Relaxed structures: Fm-3m Co(110) on Pmc21 AlGaN2(100) [wurtzite (11-20)]

6 cells of Co(110) on 2 of AlGaN2(100), with [1-10] along [001]; the film is strained by +3.5% and +2.7% in the plane and −3.4% along its normal. The learned potential PET-MAD placed the film on the substrate, for up to three pairs of terminations. DFT then relaxed up to 6 Å on each side of the interface, with the rest of the substrate held and the rest of the film rigid, and the same atoms of each slab alone.

The interface (Al24Co60Ga24N48), relaxed in r2SCAN+rVV10:
156
Lattice="5.0877 0 0 0 10.8702 0 0 0 43.2" pbc="T T F"
N 0.616 0.947 6.755
N 3.158 4.485 6.755
N 0.616 6.382 6.755
N 3.158 9.92 6.755
Ga 2.424 0.736 6.934
Ga 4.968 4.695 6.934
Ga 2.424 6.171 6.934
Ga 4.968 10.13 6.934
Al 0.004 1.836 8.262
N 3.204 1.845 8.287
N 0.656 3.588 8.288
Al 2.545 3.597 8.261
Al 0.004 7.271 8.262
N 3.204 7.28 8.287
N 0.656 9.024 8.288
Al 2.545 9.032 8.261
Ga 2.541 0.906 9.887
N 0.579 0.953 9.864
N 3.122 4.481 9.863
Ga 5.083 4.528 9.888
Ga 2.541 6.341 9.887
N 0.579 6.388 9.864
N 3.122 9.916 9.863
Ga 5.083 9.963 9.888
Al 5.086 1.818 11.439
N 3.194 1.85 11.437
N 0.649 3.585 11.438
Al 2.541 3.617 11.438
N 3.194 7.285 11.437
Al 5.086 7.253 11.439
N 0.649 9.02 11.438
Al 2.541 9.052 11.438
N 0.58 0.944 13.007
Ga 2.542 0.915 13.007
N 3.124 4.491 13.007
Ga 5.086 4.52 13.007
N 0.58 6.379 13.007
Ga 2.542 6.35 13.007
N 3.124 9.926 13.007
Ga 5.086 9.955 13.007
Al 0 1.816 14.577
N 3.199 1.854 14.577
N 0.655 3.581 14.577
Al 2.544 3.619 14.577
Al 0 7.251 14.577
N 3.199 7.289 14.577
N 0.655 9.017 14.577
Al 2.544 9.054 14.577
N 0.58 0.944 16.148
Ga 2.542 0.915 16.148
N 3.124 4.491 16.148
Ga 5.086 4.52 16.148
N 0.58 6.379 16.148
Ga 2.542 6.35 16.148
N 3.124 9.926 16.148
Ga 5.086 9.955 16.148
Al 0 1.816 17.719
N 3.199 1.854 17.719
N 0.655 3.581 17.719
Al 2.544 3.619 17.719
Al 0 7.251 17.719
N 3.199 7.289 17.719
N 0.655 9.017 17.719
Al 2.544 9.054 17.719
N 0.586 0.942 19.282
Ga 2.543 0.918 19.288
N 3.13 4.494 19.281
Ga 5.087 4.518 19.288
Ga 2.54 6.347 19.279
N 0.585 6.37 19.279
N 3.128 9.937 19.278
Ga 5.084 9.96 19.279
Al 0.003 1.823 20.843
Al 2.546 3.614 20.842
N 3.196 7.296 20.836
Al 5.083 7.25 20.835
N 0.652 9.011 20.836
Al 2.539 9.057 20.835
N 3.199 1.846 20.861
N 0.655 3.591 20.86
N 0.607 0.894 22.38
N 3.151 4.543 22.379
N 0.588 6.386 22.411
Ga 2.534 6.361 22.404
N 3.131 9.921 22.411
Ga 5.078 9.946 22.404
Ga 2.549 0.903 22.455
Ga 0.005 4.534 22.454
Al 5.075 1.783 23.869
N 3.262 1.949 23.898
N 0.717 3.486 23.896
Al 2.53 3.651 23.864
Al 5.059 7.337 23.927
Al 2.515 8.971 23.927
N 3.199 7.248 23.958
N 0.655 9.059 23.958
Co 3.593 6.367 25.738
Co 1.048 9.946 25.736
Co 3.449 2.53 25.792
Co 0.907 2.92 25.792
Co 1.159 6.304 25.883
Co 3.701 10.011 25.882
Co 4.979 0.94 26.834
Co 2.434 4.506 26.839
Co 2.321 0.875 26.932
Co 4.864 4.571 26.933
Co 4.912 8.114 26.903
Co 2.369 8.201 26.903
Co 1.124 2.744 28.147
Co 3.668 2.701 28.147
Co 3.602 6.353 28.109
Co 1.058 9.964 28.107
Co 1.083 6.334 28.159
Co 3.628 9.983 28.158
Co 2.36 0.908 29.335
Co 4.913 0.911 29.318
Co 2.369 4.534 29.319
Co 4.903 4.538 29.335
Co 2.351 8.163 29.326
Co 4.895 8.154 29.326
Co 3.625 6.348 30.542
Co 1.081 9.968 30.541
Co 1.074 2.725 30.554
Co 3.619 2.721 30.554
Co 1.079 6.347 30.556
Co 3.623 9.97 30.556
Co 2.345 0.911 31.78
Co 4.888 0.911 31.78
Co 2.345 4.535 31.78
Co 4.888 4.535 31.78
Co 2.345 8.158 31.78
Co 4.888 8.158 31.78
Co 1.073 2.723 32.976
Co 3.617 2.723 32.976
Co 1.073 6.346 32.976
Co 3.617 6.346 32.976
Co 1.073 9.97 32.976
Co 3.617 9.97 32.976
Co 2.345 0.911 34.172
Co 4.888 0.911 34.172
Co 2.345 4.535 34.172
Co 4.888 4.535 34.172
Co 2.345 8.158 34.172
Co 4.888 8.158 34.172
Co 1.073 2.723 35.369
Co 3.617 2.723 35.369
Co 1.073 6.346 35.369
Co 3.617 6.346 35.369
Co 1.073 9.97 35.369
Co 3.617 9.97 35.369
Co 2.345 0.911 36.565
Co 4.888 0.911 36.565
Co 2.345 4.535 36.565
Co 4.888 4.535 36.565
Co 2.345 8.158 36.565
Co 4.888 8.158 36.565

The strained slab of Fm-3m Co(110) alone (Co60), relaxed in r2SCAN+rVV10:
60
Lattice="5.0877 0 0 0 10.8702 0 0 0 24" pbc="T T F"
Co 1.073 2.723 6.696
Co 3.616 2.723 6.696
Co 1.073 6.347 6.696
Co 3.616 6.347 6.696
Co 1.073 9.97 6.696
Co 3.616 9.97 6.696
Co 2.345 0.912 7.699
Co 4.889 0.912 7.699
Co 2.345 4.535 7.699
Co 4.889 4.535 7.699
Co 2.345 8.159 7.699
Co 4.889 8.159 7.699
Co 1.073 2.724 8.966
Co 3.617 2.724 8.966
Co 1.073 6.347 8.966
Co 3.617 6.347 8.966
Co 1.073 9.97 8.966
Co 3.617 9.97 8.966
Co 2.345 0.912 10.153
Co 4.889 0.912 10.153
Co 2.345 4.535 10.153
Co 4.889 4.535 10.153
Co 2.345 8.159 10.153
Co 4.889 8.159 10.153
Co 1.073 2.724 11.376
Co 3.617 2.724 11.376
Co 1.073 6.347 11.376
Co 3.617 6.347 11.376
Co 1.073 9.97 11.376
Co 3.617 9.97 11.376
Co 2.345 0.912 12.598
Co 4.889 0.912 12.598
Co 2.345 4.535 12.598
Co 4.889 4.535 12.598
Co 2.345 8.159 12.598
Co 4.889 8.159 12.598
Co 1.073 2.724 13.794
Co 3.617 2.724 13.794
Co 1.073 6.347 13.794
Co 3.617 6.347 13.794
Co 1.073 9.97 13.794
Co 3.617 9.97 13.794
Co 2.345 0.912 14.99
Co 4.889 0.912 14.99
Co 2.345 4.535 14.99
Co 4.889 4.535 14.99
Co 2.345 8.159 14.99
Co 4.889 8.159 14.99
Co 1.073 2.724 16.186
Co 3.617 2.724 16.186
Co 1.073 6.347 16.186
Co 3.617 6.347 16.186
Co 1.073 9.97 16.186
Co 3.617 9.97 16.186
Co 2.345 0.912 17.383
Co 4.889 0.912 17.383
Co 2.345 4.535 17.383
Co 4.889 4.535 17.383
Co 2.345 8.159 17.383
Co 4.889 8.159 17.383

The interface (Al24Co60Ga24N48), relaxed in r2SCAN+rVV10:
156
Lattice="5.0877 0 0 0 10.8702 0 0 0 43.2" pbc="T T F"
N 3.234 1.844 6.743
N 0.689 3.591 6.743
N 3.234 7.279 6.743
N 0.689 9.027 6.743
Al 4.994 1.993 6.955
Al 2.449 3.441 6.958
Al 4.994 7.428 6.955
Al 2.449 8.876 6.958
N 0.597 0.937 8.311
Ga 2.554 0.9 8.259
Ga 0.01 4.534 8.261
N 3.14 4.497 8.313
Ga 2.554 6.335 8.259
N 0.597 6.372 8.311
N 3.14 9.932 8.313
Ga 0.01 9.969 8.261
Al 0.003 1.819 9.902
N 3.195 1.842 9.877
N 0.65 3.593 9.877
Al 2.546 3.615 9.902
Al 0.003 7.254 9.902
N 3.195 7.277 9.877
N 0.65 9.028 9.877
Al 2.546 9.05 9.902
N 0.588 0.94 11.455
Ga 2.547 0.913 11.451
Ga 0.003 4.521 11.451
N 3.132 4.494 11.455
Ga 2.547 6.348 11.451
N 0.588 6.375 11.455
N 3.132 9.929 11.455
Ga 0.003 9.956 11.451
Al 0 1.816 13.02
N 3.199 1.854 13.02
N 0.655 3.581 13.02
Al 2.544 3.619 13.02
Al 0 7.251 13.02
N 3.199 7.289 13.02
N 0.655 9.017 13.02
Al 2.544 9.054 13.02
N 0.58 0.944 14.591
Ga 2.542 0.915 14.591
N 3.124 4.491 14.591
Ga 5.086 4.52 14.591
N 0.58 6.379 14.591
Ga 2.542 6.35 14.591
N 3.124 9.926 14.591
Ga 5.086 9.955 14.591
Al 0 1.816 16.161
N 3.199 1.854 16.161
N 0.655 3.581 16.161
Al 2.544 3.619 16.161
Al 0 7.251 16.161
N 3.199 7.289 16.161
N 0.655 9.017 16.161
Al 2.544 9.054 16.161
N 0.58 0.944 17.732
Ga 2.542 0.915 17.732
N 3.124 4.491 17.732
Ga 5.086 4.52 17.732
N 0.58 6.379 17.732
Ga 2.542 6.35 17.732
N 3.124 9.926 17.732
Ga 5.086 9.955 17.732
Al 5.081 1.819 19.294
N 3.193 1.856 19.295
N 0.65 3.586 19.302
Al 2.54 3.62 19.301
N 3.193 7.286 19.302
Al 5.084 7.251 19.3
N 0.649 9.015 19.296
Al 2.538 9.053 19.294
N 0.575 0.93 20.848
N 3.119 9.942 20.848
Ga 2.528 0.92 20.858
N 3.124 4.491 20.868
Ga 5.078 4.53 20.864
Ga 2.534 6.341 20.864
N 0.58 6.381 20.868
Ga 5.072 9.952 20.858
Al 5.075 1.804 22.411
N 3.196 1.856 22.428
N 0.668 3.54 22.406
N 3.212 7.332 22.406
N 0.652 9.016 22.428
Al 2.531 9.068 22.411
Al 2.545 3.622 22.459
Al 0.001 7.249 22.459
N 0.591 0.959 23.944
Ga 5.068 4.416 23.939
N 3.171 4.605 23.905
N 0.627 6.265 23.904
Ga 2.524 6.453 23.937
N 3.134 9.912 23.944
Ga 2.532 0.864 23.975
Ga 5.076 10.008 23.974
Co 0.996 1.79 25.712
Co 3.539 9.084 25.712
Co 3.389 5.196 25.767
Co 0.846 5.682 25.766
Co 3.665 1.872 25.887
Co 1.121 9.002 25.888
Co 4.941 3.674 26.833
Co 2.397 7.201 26.835
Co 2.32 0.051 26.901
Co 2.268 3.584 26.943
Co 4.811 7.29 26.944
Co 4.863 10.822 26.901
Co 1.002 1.81 28.099
Co 3.621 5.412 28.14
Co 1.077 5.461 28.14
Co 3.546 9.064 28.099
Co 3.577 1.826 28.163
Co 1.034 9.049 28.163
Co 2.298 0.009 29.324
Co 2.307 3.621 29.336
Co 4.86 3.626 29.318
Co 2.317 7.249 29.319
Co 4.851 7.251 29.337
Co 4.841 10.866 29.324
Co 1.027 1.813 30.538
Co 3.571 9.062 30.538
Co 3.57 1.814 30.557
Co 1.022 5.439 30.551
Co 3.565 5.435 30.551
Co 1.026 9.06 30.557
Co 2.29 0.002 31.78
Co 4.834 0.002 31.78
Co 2.29 3.625 31.78
Co 4.834 3.625 31.78
Co 2.29 7.249 31.78
Co 4.834 7.249 31.78
Co 1.018 1.814 32.976
Co 3.562 1.814 32.976
Co 1.018 5.437 32.976
Co 3.562 5.437 32.976
Co 1.018 9.06 32.976
Co 3.562 9.06 32.976
Co 2.29 0.002 34.172
Co 4.834 0.002 34.172
Co 2.29 3.625 34.172
Co 4.834 3.625 34.172
Co 2.29 7.249 34.172
Co 4.834 7.249 34.172
Co 1.018 1.814 35.368
Co 3.562 1.814 35.368
Co 1.018 5.437 35.368
Co 3.562 5.437 35.368
Co 1.018 9.06 35.368
Co 3.562 9.06 35.368
Co 2.29 0.002 36.564
Co 4.834 0.002 36.564
Co 2.29 3.625 36.564
Co 4.834 3.625 36.564
Co 2.29 7.249 36.564
Co 4.834 7.249 36.564
